Relaxed surfaces of Mg3Ni8Fe12B6 (Fm-3m)

Miller indices refer to the conventional cell with roughly a = 10.7 Å. A slab's termination, or an adsorbate's site, needn't be the most stable one. Unless it was free, the lattice is the bulk crystal's, which may come from another functional.

A (111) slab (12 B, 24 Fe, 6 Mg and 16 Ni atoms, net moment 67.7 μB), relaxed in r2SCAN with the first 23 atoms held:
58
Lattice="7.5763 0 0 -3.7882 6.5613 0 0 0 25.7139" pbc="T T F"
Ni 2.061 1.19 10.958
Ni 5.515 1.19 10.958
Ni 3.788 4.181 10.958
Fe 0 2.862 11.207
Fe -1.31 5.131 11.207
Fe 1.31 5.131 11.207
B 3.788 0.268 11.61
B 2.126 3.146 11.61
B 5.45 3.146 11.61
Mg 0 0 11.8
Ni 3.788 2.187 12.368
Fe 2.478 0.082 13.346
Fe 5.098 0.082 13.346
Fe 1.31 2.105 13.346
Fe 6.266 2.105 13.346
Mg 0 4.374 13.346
Fe 2.62 4.374 13.346
Fe 4.956 4.374 13.346
Ni 0 0 14.324
Mg 3.788 2.187 14.893
B 0 1.919 15.082
B -2.126 5.602 15.082
B 2.126 5.602 15.082
Mg 0 0 6.406
Fe 2.556 0.015 7.266
Fe 5.021 0.015 7.266
Fe 1.291 2.206 7.266
Fe 6.285 2.206 7.266
Fe 2.523 4.34 7.266
Fe 5.053 4.34 7.266
Ni 3.788 2.187 8.053
Mg 0 4.374 8.542
B 2.157 1.245 8.948
B 5.42 1.245 8.948
B 3.788 4.071 8.948
Fe 0 1.499 9.237
Fe -2.49 5.812 9.237
Fe 2.49 5.812 9.237
Ni 3.788 0.184 9.566
Ni 2.054 3.188 9.566
Ni 5.522 3.188 9.566
Fe -1.33 3.606 15.489
Fe 1.33 3.606 15.489
Fe 0 5.91 15.489
Ni 1.732 1 15.701
Ni 5.844 1 15.701
Ni 3.788 4.561 15.701
Ni 0 2.019 17.094
Ni -2.04 5.552 17.094
Ni 2.04 5.552 17.094
Fe 3.788 0.73 17.446
Fe 2.526 2.916 17.446
Fe 5.05 2.916 17.446
B 1.621 0.936 17.746
B 5.955 0.936 17.746
B 3.788 4.689 17.746
Mg 0 4.374 17.982
Ni 0 0 18.385

A (111) slab (12 B, 24 Fe, 6 Mg and 16 Ni atoms, net moment 67.3 μB), relaxed in r2SCAN with the first 19 atoms held:
58
Lattice="7.5763 0 0 -3.7882 6.5613 0 0 0 26.1238" pbc="T T F"
Ni 0 1.994 11.936
Ni -2.061 5.564 11.936
Ni 2.061 5.564 11.936
Fe 3.788 0.674 12.185
Fe 2.478 2.943 12.185
Fe 5.098 2.943 12.185
B 1.662 0.959 12.588
B 5.915 0.959 12.588
B 3.788 4.643 12.588
Mg 0 4.374 12.778
Ni 0 0 13.346
Fe -1.168 2.187 14.324
Fe 1.168 2.187 14.324
Mg 3.788 2.187 14.324
Fe -2.478 4.456 14.324
Fe 2.478 4.456 14.324
Fe -1.31 6.479 14.324
Fe 1.31 6.479 14.324
Ni 0 4.374 15.302
Ni 3.788 2.187 7.366
Mg 0 4.374 7.457
Fe 2.52 0.11 8.233
Fe 5.056 0.11 8.233
Fe 1.355 2.128 8.233
Fe 6.221 2.128 8.233
Fe 2.623 4.324 8.233
Fe 4.953 4.324 8.233
Ni 0 0 8.996
Mg 3.788 2.187 9.782
B 0 1.896 9.875
B -2.146 5.613 9.875
B 2.146 5.613 9.875
Fe -1.282 3.634 10.227
Fe 1.282 3.634 10.227
Fe 0 5.855 10.227
Ni 1.705 0.984 10.547
Ni 5.872 0.984 10.547
Ni 3.788 4.593 10.547
Mg 0 0 15.876
B -1.665 3.413 16.089
B 1.665 3.413 16.089
B 0 6.296 16.089
Fe 2.475 1.429 16.48
Fe 5.101 1.429 16.48
Fe 3.788 3.703 16.48
Ni 0 2.369 16.656
Ni -1.736 5.377 16.656
Ni 1.736 5.377 16.656
Ni -1.616 3.441 18.133
Ni 1.616 3.441 18.133
Ni 0 6.24 18.133
Fe 1.28 0.739 18.44
Fe 6.297 0.739 18.44
Fe 3.788 5.084 18.44
B 0 2.358 18.655
B -1.746 5.382 18.655
B 1.746 5.382 18.655
Mg 3.788 2.187 18.908

A (110) slab (18 B, 36 Fe, 9 Mg and 24 Ni atoms, net moment 103.6 μB), relaxed in r2SCAN with the first 29 atoms held:
87
Lattice="7.5763 0 0 0 10.7145 0 0 0 24.5163" pbc="T T F"
Fe 3.788 5.357 10.948
Fe 1.31 1.853 11.09
Fe 6.266 1.853 11.09
Fe 1.31 8.862 11.09
Fe 6.266 8.862 11.09
B 1.662 5.357 11.442
B 5.915 5.357 11.442
Ni 0 4.136 11.507
Ni 0 6.578 11.507
Ni 3.788 1.221 11.841
Ni 3.788 9.494 11.841
B 2.126 0 11.906
B 5.45 0 11.906
Fe 2.478 3.505 12.258
Fe 5.098 3.505 12.258
Fe 2.478 7.21 12.258
Fe 5.098 7.21 12.258
Fe 0 0 12.4
Ni 2.061 1.221 13.568
Ni 5.515 1.221 13.568
B 3.788 2.35 13.568
Mg 0 2.679 13.568
Fe 1.168 5.357 13.568
Mg 3.788 5.357 13.568
Fe 6.408 5.357 13.568
Mg 0 8.036 13.568
B 3.788 8.365 13.568
Ni 2.061 9.494 13.568
Ni 5.515 9.494 13.568
Fe 0 0 7.192
Fe 2.52 3.573 7.357
Fe 5.057 3.573 7.357
Fe 2.52 7.142 7.357
Fe 5.057 7.142 7.357
B 2.105 0 7.776
B 5.472 0 7.776
Ni 3.788 1.234 7.765
Ni 3.788 9.481 7.765
Ni 0 4.086 8.051
B 1.594 5.357 8.126
B 5.983 5.357 8.126
Ni 0 6.629 8.051
Fe 1.35 1.841 8.444
Fe 6.226 1.841 8.444
Fe 1.35 8.873 8.444
Fe 6.226 8.873 8.444
Fe 3.788 5.357 8.546
Mg 0 0 9.772
Fe 2.624 0 9.816
Fe 4.952 0 9.816
Mg 3.788 2.688 9.799
B 0 3.009 9.756
Ni 1.718 4.135 9.797
Ni 5.858 4.135 9.797
Ni 1.718 6.579 9.797
Ni 5.858 6.579 9.797
B 0 7.706 9.756
Mg 3.788 8.027 9.799
Fe 0 0 14.804
Fe 2.508 3.482 14.929
Fe 5.068 3.482 14.929
Fe 2.508 7.233 14.929
Fe 5.068 7.233 14.929
B 2.129 0 15.176
B 5.447 0 15.176
Ni 3.788 1.226 15.287
Ni 3.788 9.488 15.287
Ni 0 4.162 15.498
Ni 0 6.552 15.498
B 1.698 5.357 15.66
B 5.879 5.357 15.66
Fe 1.306 1.778 16.142
Fe 6.271 1.778 16.142
Fe 1.306 8.937 16.142
Fe 6.271 8.937 16.142
Fe 3.788 5.357 16.451
B 0 2.986 17.147
B 0 7.728 17.147
Fe 2.656 0 17.247
Fe 4.92 0 17.247
Ni 1.638 4.099 17.201
Ni 5.938 4.099 17.201
Ni 1.638 6.616 17.201
Ni 5.938 6.616 17.201
Mg 3.788 2.618 17.471
Mg 3.788 8.096 17.471
Mg 0 0 17.747

A (100) slab (12 B, 24 Fe, 6 Mg and 16 Ni atoms, net moment 67.6 μB), relaxed in r2SCAN:
58
Lattice="7.5763 0 0 0 7.5763 0 0 0 25.0345" pbc="T T F"
Mg 3.788 0 7.221
B 3.788 3.788 7.843
Fe 1.294 1.286 8.028
Fe 6.282 1.286 8.028
Fe 1.294 6.29 8.028
Fe 6.282 6.29 8.028
Ni 2.002 3.788 8.635
Ni 5.575 3.788 8.635
Ni 3.788 2.063 8.66
Ni 3.788 5.514 8.66
Fe 2.62 0 9.825
Fe 4.956 0 9.825
B 2.131 2.149 9.838
B 5.445 2.149 9.838
Fe 0 2.609 9.811
Fe 0 4.967 9.811
B 2.131 5.428 9.838
B 5.445 5.428 9.838
Mg 0 0 9.889
Ni 3.788 2.061 11.092
Ni 2.059 3.788 11.091
Ni 5.517 3.788 11.091
Ni 3.788 5.515 11.092
Fe 1.321 1.318 11.669
Fe 6.255 1.318 11.669
Fe 1.321 6.258 11.669
Fe 6.255 6.258 11.669
B 3.788 3.788 12.208
Mg 3.788 0 12.521
Mg 0 3.788 12.514
B 0 0 12.827
Fe 2.467 2.47 13.365
Fe 5.109 2.47 13.365
Fe 2.467 5.106 13.365
Fe 5.109 5.106 13.365
Ni 1.729 0 13.943
Ni 5.847 0 13.943
Ni 0 1.727 13.943
Ni 0 5.85 13.943
Mg 3.788 3.788 15.145
Fe 3.788 1.179 15.223
B 1.657 1.639 15.196
B 5.92 1.639 15.196
Fe 1.168 3.788 15.209
Fe 6.408 3.788 15.209
B 1.657 5.937 15.196
B 5.92 5.937 15.196
Fe 3.788 6.397 15.223
Ni 1.787 0 16.399
Ni 5.79 0 16.399
Ni 0 1.725 16.375
Ni 0 5.851 16.375
Fe 2.494 2.502 17.007
Fe 5.083 2.502 17.007
Fe 2.494 5.075 17.007
Fe 5.083 5.075 17.007
B 0 0 17.192
Mg 0 3.788 17.814
